Relaxed structures: Pbam PbZrO3(001) on I4/mmm SnF4(001)

1 cell of PbZrO3(001) on 4 of SnF4(001), with [100] along [110]; the film is strained by −2.2% and −2.6% in the plane and +2.1% along its normal. The learned potential PET-MAD placed the film on the substrate, for up to three pairs of terminations. DFT then relaxed up to 6 Å on each side of the interface, with the rest of the substrate held and the rest of the film rigid, and the same atoms of each slab alone.

The strained slab of Pbam PbZrO3(001) alone (72 O, 24 Pb and 24 Zr atoms), relaxed in r2SCAN+rVV10:
120
Lattice="4.0647 4.0647 0 -8.1294 8.1294 0 0 0 38.4" pbc="T T F"
Pb 2.326 4.325 7.526
Pb -1.861 4.439 7.532
Pb -2.185 7.939 7.529
Pb -6.369 8.057 7.529
O 0.132 1.494 7.736
O -3.422 6.072 7.736
O -0.623 6.308 7.736
O -4.175 10.888 7.737
O -0.511 4.085 9.409
O 1.97 5.668 9.405
O -6.013 6.712 9.407
O -3.532 8.296 9.407
Zr -0.003 2.115 9.733
Zr -4.043 6.205 9.733
Zr 0 6.176 9.732
Zr -4.04 10.265 9.733
O 2.043 2.122 9.817
O -4.05 4.158 9.81
O 0.01 0.093 10.3
O -2.021 6.192 10.301
O -0.331 2.339 11.814
Pb -1.922 4.321 11.838
Pb 2.211 4.26 11.835
O 0.228 5.859 11.815
O -4.27 6.523 11.815
Pb -6.252 8.121 11.834
Pb -2.118 8.059 11.837
O -3.713 10.041 11.815
O 0.011 0.094 13.473
O -2.021 6.196 13.474
O 2.044 2.122 13.719
O -4.051 4.158 13.737
Zr 0.027 2.14 13.9
Zr -4.066 6.182 13.9
Zr 0.027 6.198 13.899
Zr -4.068 10.242 13.899
O -0.258 4.124 14.168
O 2.012 5.928 14.178
O -6.053 6.447 14.183
O -3.795 8.257 14.176
O 0.07 1.678 15.995
Pb -1.89 4.265 15.998
Pb 2.146 4.311 15.998
O -3.597 6.138 15.996
O -0.443 6.236 15.996
Pb -6.183 8.067 15.995
Pb -2.151 8.107 15.995
O -4.117 10.711 15.996
O -0.256 4.124 17.825
O 2.012 5.927 17.815
O -6.054 6.455 17.813
O -3.79 8.257 17.816
Zr 0.027 2.139 18.092
Zr -4.067 6.182 18.094
Zr 0.027 6.198 18.093
Zr -4.067 10.242 18.094
O 2.044 2.118 18.275
O -4.053 4.159 18.255
O 0.006 0.093 18.521
O -2.02 6.193 18.518
O -0.343 2.305 20.177
Pb -1.903 4.328 20.179
Pb 2.218 4.297 20.178
O 0.196 5.872 20.177
O -4.24 6.514 20.177
Pb -2.132 8.041 20.178
Pb -6.26 8.084 20.176
O -3.7 10.076 20.177
O 0.011 0.094 21.836
O -2.021 6.196 21.837
O 2.044 2.122 22.081
O -4.051 4.158 22.099
Zr 0.027 2.14 22.262
Zr -4.066 6.182 22.262
Zr 0.027 6.198 22.261
Zr -4.068 10.242 22.261
O -0.258 4.124 22.53
O 2.012 5.928 22.54
O -6.053 6.447 22.545
O -3.795 8.257 22.538
O 0.07 1.678 24.358
Pb -1.89 4.265 24.36
Pb 2.146 4.311 24.36
O -3.597 6.138 24.359
O -0.443 6.236 24.358
Pb -6.183 8.067 24.357
Pb -2.151 8.107 24.357
O -4.117 10.711 24.359
O -0.256 4.124 26.187
O 2.012 5.927 26.178
O -6.054 6.455 26.175
O -3.79 8.257 26.178
Zr 0.017 2.139 26.443
Zr -4.059 10.243 26.445
O -4.053 4.158 26.543
Zr -4.065 6.188 26.45
Zr 0.023 6.193 26.451
O 2.044 2.123 26.577
O 0.008 0.094 26.968
O -2.021 6.191 26.968
O -0.194 2.384 28.545
O 0.275 5.998 28.546
O -4.317 6.382 28.545
O -3.844 9.996 28.544
Pb 2.247 4.181 28.657
Pb -1.998 4.359 28.664
Pb -2.046 8.017 28.668
Pb -6.294 8.2 28.652
O 0.011 0.092 30.171
O -2.019 6.188 30.176
Zr -0.015 2.241 30.517
Zr -4.174 6.215 30.52
Zr 0.129 6.165 30.52
Zr -4.027 10.139 30.515
O 2.046 2.122 30.604
O -4.054 4.157 30.611
O -0.199 4.187 30.875
O 2.075 5.976 30.884
O -6.117 6.401 30.89
O -3.835 8.19 30.871
